Computed properties of Na9Ta2VTe12 (P3m1)

This crystal was derived from K3VTe4 (I-43m; itself a constructed crystal) by replacing K by Na, then replacing 66.7% of the V by Ta in an ordered pattern.

Our DFT code relaxed the cell in HSE06, with our DFT code's soft PAW datasets, plane waves to 420 eV, Gaussian smearing of 0.02 eV. A copy was also relaxed with r2SCAN (our DFT code) and the machine-learned potential PET-MAD-S 1.6.

Computing times, on virtual CPUs of a shared Intel Xeon server
Method | k-points | One run
HSE06 (our DFT code) | 3×2×2 | 3.3 min on 4 CPUs
r2SCAN (our DFT code) | 3×2×2 | 2 min on 2 CPUs
r2SCAN+D3(BJ)-ATM (our DFT code) | 3×2×2 | 55 s on 2 CPUs
v2-sregTM (VASP) | 3×2×2 | not given
B1WC (VASP) | 2×1×1 | not given
PET-MAD-S 1.6 | n/a | under 1 s on 1 CPU
One run is the wall time to compute the 24-atom cell from scratch, at fixed geometry with those k-points, plus any analysis of its bands, orbitals and charges, which differs between methods.

A machine-learned potential finds that this structure, once disturbed, distorts and gains at least 6 meV per atom. Spin-orbit coupling is left out of the properties listed below, though the crystal holds Te.

Property | HSE06 | r2SCAN | PET-MAD-S 1.6
Band gap (eV) | 1.18 | 0.67 | n/a
Formation energy (eV/atom) | −0.708 | −0.758 | −0.796
Volume per atom (Å³) | 32.00 | 32.05 | 31.39
Bulk modulus (GPa) | n/a | n/a | 21

In HSE06 the gap is direct in this ordered cell. PBEsol in our DFT code disagrees on the band gap, giving 0.35 eV.

At 0 K, PET-MAD-S 1.6 finds it unstable, with imaginary vibration in a supercell of 48 atoms (down to 28i cm⁻¹).

Trigonal, P3m1 (No. 156), with a = 11.354 Å, c = 6.878 Å
Na 3d (0.1647, 0.3295, 0.666), 3d (0.3351, 0.1676, 0.330), 3d (0.0005, 0.5003, 0.995)
V 1a (0, 0, 0.010)
Ta 1c (2/3, 1/3, 0.668), 1b (1/3, 2/3, 0.330)
Te 1a (0, 0, 0.648), 1c (2/3, 1/3, 0.288), 1b (1/3, 2/3, 0.950), 3d (0.1201, 0.2402, 0.130), 3d (0.4151, 0.2076, 0.793), 3d (0.0822, 0.5411, 0.455)